Relaxed structures from a DFT study of the fcc Cu(111) / L12 Al3Lu(111) junction

They can include metastable forms and reference structures, such as a clean host or a free molecule. Learned potentials proposed many of the starting structures, and made any amorphous part.

One of the parted halves (80 Cu atoms), relaxed in r2SCAN with the first 32 atoms held:
80
Lattice="10.1516 0 0 -5.0758 8.7915 0 0 0 34" pbc="T T F"
Cu 0 1.465 6.5
Cu 2.538 1.465 6.5
Cu 5.076 1.465 6.5
Cu 7.614 1.465 6.5
Cu -1.269 3.663 6.5
Cu 1.269 3.663 6.5
Cu 3.807 3.663 6.5
Cu 6.345 3.663 6.5
Cu -2.538 5.861 6.5
Cu 0 5.861 6.5
Cu 2.538 5.861 6.5
Cu 5.076 5.861 6.5
Cu -3.807 8.059 6.5
Cu -1.269 8.059 6.5
Cu 1.269 8.059 6.5
Cu 3.807 8.059 6.5
Cu 1.269 0.733 8.559
Cu 3.807 0.733 8.559
Cu 6.345 0.733 8.559
Cu 8.883 0.733 8.559
Cu 0 2.931 8.559
Cu 2.538 2.931 8.559
Cu 5.076 2.931 8.559
Cu 7.614 2.931 8.559
Cu -1.269 5.128 8.559
Cu 1.269 5.128 8.559
Cu 3.807 5.128 8.559
Cu 6.345 5.128 8.559
Cu -2.538 7.326 8.559
Cu 0 7.326 8.559
Cu 2.538 7.326 8.559
Cu 5.076 7.326 8.559
Cu 1.269 2.193 10.613
Cu 3.807 2.193 10.612
Cu 6.344 2.193 10.612
Cu 8.882 2.194 10.612
Cu 0 4.391 10.612
Cu 2.538 4.391 10.612
Cu 5.075 4.391 10.612
Cu 7.614 4.391 10.612
Cu -1.269 6.589 10.612
Cu 1.269 6.589 10.612
Cu 3.806 6.589 10.612
Cu 6.344 6.589 10.612
Cu -2.538 8.787 10.612
Cu 0 8.787 10.613
Cu 2.537 8.787 10.612
Cu 5.075 8.787 10.612
Cu -0.001 1.456 12.667
Cu 2.538 1.456 12.666
Cu 5.075 1.456 12.667
Cu 7.613 1.456 12.666
Cu -1.27 3.654 12.666
Cu 1.269 3.654 12.666
Cu 3.807 3.654 12.667
Cu 6.344 3.653 12.667
Cu -2.538 5.852 12.666
Cu -0.001 5.852 12.666
Cu 2.537 5.852 12.667
Cu 5.075 5.851 12.667
Cu -3.808 8.049 12.665
Cu -1.27 8.049 12.666
Cu 1.268 8.049 12.667
Cu 3.806 8.049 12.666
Cu 1.268 0.73 14.701
Cu 3.806 0.73 14.703
Cu 6.344 0.73 14.704
Cu 8.883 0.73 14.703
Cu 0 2.928 14.703
Cu 2.538 2.928 14.703
Cu 5.075 2.927 14.704
Cu 7.613 2.928 14.703
Cu -1.27 5.126 14.703
Cu 1.268 5.126 14.704
Cu 3.806 5.126 14.704
Cu 6.343 5.125 14.703
Cu -2.539 7.324 14.703
Cu -0.001 7.323 14.703
Cu 2.537 7.324 14.704
Cu 5.075 7.324 14.702

One of the parted halves (45 Al and 15 Lu atoms), relaxed in r2SCAN with the first 24 atoms held:
60
Lattice="10.1516 0 0 -5.0758 8.7915 0 0 0 34" pbc="T T F"
Al 0.001 1.454 24.173
Lu 5.077 1.454 24.173
Al 2.539 2.92 24.173
Al 7.615 2.92 24.173
Lu 0.001 4.385 24.173
Al 5.077 4.385 24.173
Al -2.537 5.85 24.173
Al 2.539 5.85 24.173
Al 0.001 7.315 24.173
Lu 5.077 7.315 24.173
Al -2.537 8.781 24.173
Al 2.539 8.781 24.173
Al 3.385 1.454 26.578
Lu 8.461 1.454 26.578
Al 0.847 2.92 26.578
Al 5.923 2.92 26.578
Al -1.691 4.385 26.578
Lu 3.385 4.385 26.578
Al 0.847 5.85 26.578
Al 5.923 5.85 26.578
Lu -1.691 7.315 26.578
Al 3.385 7.315 26.578
Al -4.229 8.781 26.578
Al 0.847 8.781 26.578
Al 2.506 0.036 16.836
Al 0.051 1.454 16.828
Al 2.507 2.872 16.835
Al 7.582 2.967 16.836
Al 5.126 4.384 16.829
Al -2.569 5.803 16.836
Al 2.506 5.897 16.836
Al 0.05 7.315 16.829
Al 2.506 8.733 16.836
Lu 5.071 1.454 16.948
Lu -0.005 4.385 16.948
Lu 5.071 7.315 16.948
Al 0.857 0.01 19.311
Al 3.359 1.454 19.314
Lu 8.46 1.454 19.346
Al 0.857 2.898 19.311
Al 5.933 2.94 19.312
Al -1.717 4.385 19.314
Lu 3.384 4.385 19.348
Al 5.933 5.829 19.312
Al 0.857 5.871 19.312
Lu -1.692 7.315 19.347
Al 3.359 7.315 19.314
Al 0.857 8.759 19.312
Lu 1.691 1.454 21.748
Lu 6.767 4.385 21.748
Lu 1.691 7.315 21.748
Al 6.763 1.454 21.752
Al -0.844 2.923 21.753
Al 4.232 2.916 21.753
Al 1.687 4.385 21.752
Al -0.844 5.846 21.753
Al 4.232 5.854 21.753
Al -3.389 7.315 21.752
Al -0.844 8.784 21.753
Al 4.232 8.777 21.753
